Relaxed structures: In0.375Ga0.625As0.3125P0.6875/In0.1875Al0.8125P on GaAs(001)

Each layer is strained to the substrate's lattice, and an alloy is one quasirandom cell.

A superlattice of the two layers (Al20As6Ga15In13P42), relaxed in r2SCAN:
96
Lattice="7.9917 0 0 0 7.9917 0 0 0 33.3175" pbc="T T T"
Ga 0.003 4.047 0.641
Ga 3.992 4.047 0.649
Ga 3.995 7.936 0.63
In 0 7.961 0.68
P 2.004 4.101 1.976
P 5.987 4.102 1.958
P 2.125 7.887 2.066
P 5.866 7.887 2.064
In 2.08 2.023 3.433
In 5.913 2.034 3.415
Ga 5.952 5.958 3.441
Ga 2.038 5.968 3.455
P 7.984 6 4.716
As 7.985 1.972 4.921
P 4.003 5.9 4.864
P 4.005 2.098 5.048
Ga 4.001 4.04 6.36
In 7.99 4.085 6.374
In 7.949 7.882 6.424
In 4.034 7.954 6.411
As 2.101 4.029 7.895
As 5.892 4.025 7.899
As 1.995 7.973 8.015
P 5.993 7.969 8.021
Ga 1.986 2.04 9.34
Ga 6.004 1.99 9.306
Ga 5.958 6.006 9.339
Ga 2.034 5.965 9.375
P 7.984 5.896 10.6
P 7.983 2.106 10.651
P 4.005 6.001 10.708
As 4.003 1.98 10.766
Ga 7.981 4.039 12.049
Ga 4.006 4.077 12.078
Ga 3.997 7.893 12.132
In 0.001 7.964 12.058
P 2.006 4.099 13.375
P 5.986 4.098 13.395
P 2.081 7.875 13.508
P 5.912 7.874 13.51
In 2.071 2.031 14.845
In 5.921 2.025 14.852
Ga 2.017 5.945 14.882
Ga 5.975 5.948 14.891
P 0.002 5.884 16.2
P 3.994 5.962 16.275
As 0.002 2.096 16.371
P 3.994 2.003 16.468
Al 3.996 4.029 17.696
Al 0.001 4.076 17.747
In 0.002 7.902 17.74
Al 3.995 7.942 17.67
P 2.025 4.031 19.056
P 5.967 4.031 19.055
P 2.129 7.962 19.126
P 5.864 7.962 19.123
Al 2.05 2.012 20.375
Al 5.942 2.012 20.374
Al 2.058 5.983 20.434
Al 5.934 5.983 20.433
P 0 1.997 21.585
P 0 5.997 21.62
P 3.996 2.009 21.796
P 3.996 5.985 21.843
In 0 0.009 23.146
In 0 3.988 23.145
Al 3.996 0.009 23.162
Al 3.996 3.988 23.155
P 2.095 0.004 24.595
P 5.897 0.004 24.595
P 2.108 3.993 24.576
P 5.884 3.993 24.576
Al 2.047 2.009 25.894
Al 5.946 2.01 25.894
Al 2.047 5.983 25.895
Al 5.945 5.983 25.895
P 0 2.093 27.125
P 0 5.902 27.137
P 3.996 1.99 27.279
P 3.996 6.005 27.289
In -0.001 0.01 28.577
Al 3.996 0.009 28.628
Al 0 3.989 28.555
Al 3.996 3.99 28.584
P 2.002 3.983 29.899
P 5.99 3.983 29.901
P 2.083 0.017 30.03
P 5.908 0.017 30.033
Al 2.017 5.961 31.245
Al 5.975 5.96 31.248
Al 2.022 2.037 31.309
Al 5.969 2.038 31.312
P 0.001 5.911 32.505
P 0.001 2.097 32.592
P 3.994 5.973 32.575
P 3.994 2.017 32.678
